Relaxed crystal structures

CsMnScTe3 (Cmcm), relaxed in r2SCAN+rVV10:
{"group": "Cmcm", "cell": {"a": 4.28, "b": 16.8, "c": 11.307}, "sites": [["Cs", "4c", 0, 0.2537, 0.25], ["Mn", "4c", 0, 0.5391, 0.25], ["Sc", "4a", 0, 0, 0], ["Te", "4c", 0, 0.9409, 0.25], ["Te", "8f", 0, 0.3816, 0.5459]]}

MnTe (P63/mmc), relaxed in r2SCAN+rVV10:
{"group": "P6_3/mmc", "cell": {"a": 4.109, "c": 6.577}, "sites": [["Mn", "2a", 0, 0, 0], ["Te", "2c", "1/3", "2/3", 0.25]]}

MnTe (P63/mmc), relaxed in HSE06:
{"group": "P6_3/mmc", "cell": {"a": 4.161, "c": 6.68}, "sites": [["Mn", "2a", 0, 0, 0], ["Te", "2c", "1/3", "2/3", 0.25]]}

Cs2MnTe2 (Ibam), relaxed in r2SCAN+rVV10:
{"group": "Ibam", "cell": {"a": 7.918, "b": 15.237, "c": 7.089}, "sites": [["Cs", "8j", 0.1684, 0.3541, 0], ["Mn", "4a", 0, 0, 0.25], ["Te", "8j", 0.1825, 0.1003, 0]]}

MnTe (F-43m), relaxed in r2SCAN+rVV10:
{"group": "F-43m", "cell": {"a": 6.273}, "sites": [["Mn", "4a", 0, 0, 0], ["Te", "4c", 0.25, 0.25, 0.25]]}

MnTe (Fm-3m), relaxed in r2SCAN+rVV10:
{"group": "Fm-3m", "cell": {"a": 5.793}, "sites": [["Mn", "4a", 0, 0, 0], ["Te", "4b", 0.5, 0.5, 0.5]]}

CsMnTe2 (I-4m2), relaxed in r2SCAN+rVV10:
{"group": "I-4m2", "cell": {"a": 4.342, "c": 15.611}, "sites": [["Cs", "2a", 0, 0, 0], ["Mn", "2c", 0, 0.5, 0.25], ["Te", "4e", 0, 0, 0.3482]]}

MnTe (P-3m1), relaxed in r2SCAN+rVV10:
{"group": "P-3m1", "cell": {"a": 4.42, "c": 7.081}, "sites": [["Mn", "2d", "1/3", "2/3", 0.6223], ["Te", "2d", "1/3", "2/3", 0.2398]]}
